Relaxed surfaces of MgIn2S4 (I-42m)

Miller indices refer to the conventional cell with roughly a = 5.6 Å, c = 11.2 Å. A slab's termination, or an adsorbate's site, needn't be the most stable one. Unless it was free, the lattice is the bulk crystal's, which may come from another functional.

A (110) slab (8 In, 4 Mg and 16 S atoms), relaxed in r2SCAN with the first 10 atoms held:
28
Lattice="6.9502 0 0 -2.4755 6.4943 0 0 0 30.2503" pbc="T T F"
S -0.04 2.339 13.154
Mg 2.237 3.247 13.154
S 2.275 5.699 13.154
In 3.475 0 15.125
In -1.238 3.247 15.125
S -1.355 5.723 15.057
S 3.357 2.475 15.194
Mg 0 0 17.097
S 0.038 2.452 17.097
S 2.197 5.586 17.097
S -1.341 5.715 6.716
In 0.07 4.74 8.295
Mg 6.826 0.086 8.519
S 0.088 2.419 9.211
S 2.244 5.555 9.21
S -1.208 5.621 10.651
In 3.561 0.022 11.145
S 3.359 2.475 11.107
In 5.724 3.158 11.144
In -1.152 3.269 19.105
S -1.354 5.722 19.143
In 1.011 6.405 19.106
S 3.504 2.374 19.599
S 0.007 2.308 21.041
S 2.326 5.666 21.039
Mg 2.113 3.333 21.731
In 4.782 1.493 21.956
S 3.371 2.468 23.534

A (103) slab (8 In, 4 Mg and 16 S atoms), relaxed in r2SCAN:
28
Lattice="5.5767 0 0 -2.7883 10.1355 0 0 0 26.2105" pbc="T T F"
S 1.34 4.265 7.106
S 1.884 8.395 7.072
In 2.436 6.261 7.845
Mg 2.642 9.972 8.6
S 4.133 1.892 8.69
In -0.014 3.904 9.077
S -1.364 5.96 9.572
S -1.306 9.7 10.369
In 2.772 1.667 10.75
S 1.307 3.592 11.205
Mg 2.816 5.503 11.523
S 1.393 7.5 11.806
In 2.81 9.463 12.372
S 4.238 1.363 12.739
S -1.338 5.1 13.471
In 0.021 7.136 13.838
S -1.395 9.098 14.404
Mg 2.816 0.961 14.688
S 1.307 2.872 15.005
In 2.772 4.797 15.46
S 1.482 6.899 15.842
S 4.212 0.504 16.639
In -0.014 2.559 17.134
S 4.133 4.571 17.52
Mg -0.146 6.627 17.611
In 2.436 0.202 18.365
S 1.34 2.198 19.105
S -0.905 8.204 19.139

A (101) slab (6 In, 3 Mg and 12 S atoms), relaxed in r2SCAN:
21
Lattice="5.5767 0 0 -2.7883 6.3663 0 0 0 28.152" pbc="T T F"
S -1.249 3.537 7.082
In -0.313 1.765 8.257
S 1.35 5.957 8.312
Mg 2.842 4.08 8.858
S 1.524 2.181 9.794
In 2.777 0.105 10.328
S -1.392 4.535 10.905
S 4.241 0.887 12.177
In 2.792 5.268 12.817
S 1.35 3.336 13.384
Mg 2.8 1.481 14.076
S -1.439 5.993 14.768
In 0.004 4.06 15.335
S 4.241 2.076 15.975
S 1.396 4.794 17.247
In 2.777 2.858 17.824
S 1.524 0.782 18.358
Mg 0.054 5.249 19.294
S -1.438 3.372 19.84
In -0.313 1.198 19.895
S 1.54 5.792 21.07

A (114) slab (10 In, 5 Mg and 20 S atoms), relaxed in r2SCAN with the first 11 atoms held:
35
Lattice="7.8866 0 0 3.9433 9.7444 0 0 0 25.9773" pbc="T T F"
In 1.972 0.255 11.802
In 5.915 0.255 11.802
S 1.903 2.732 11.859
S 5.984 2.732 11.859
S 7.887 5.87 12.943
S 3.943 5.981 12.863
Mg 3.943 3.531 12.96
In 5.915 6.808 14.118
In 9.858 6.808 14.118
S 5.984 9.285 14.175
S 9.79 9.285 14.175
S 3.81 8.32 6.825
S 3.97 2.621 8.143
Mg 7.839 0.441 8.175
S 7.905 2.802 8.188
In 3.923 6.97 8.749
In 2.097 3.387 9.449
In 5.828 3.437 9.448
S 6.03 5.895 9.371
S 9.906 5.837 9.753
S 3.945 9.187 10.484
S 7.891 9.206 10.506
Mg 7.871 6.777 10.651
S 8.161 2.662 15.165
S 4.063 2.667 15.263
Mg 7.888 0.198 15.458
In 6.152 3.727 15.874
S 5.888 6.048 16.529
S 9.938 6.113 16.486
In 2.127 3.638 16.615
Mg 7.931 7.159 17.408
S 4.262 8.999 17.572
In 2.248 0.436 18.281
S 8.29 9.127 18.552
S 2.18 2.823 18.842
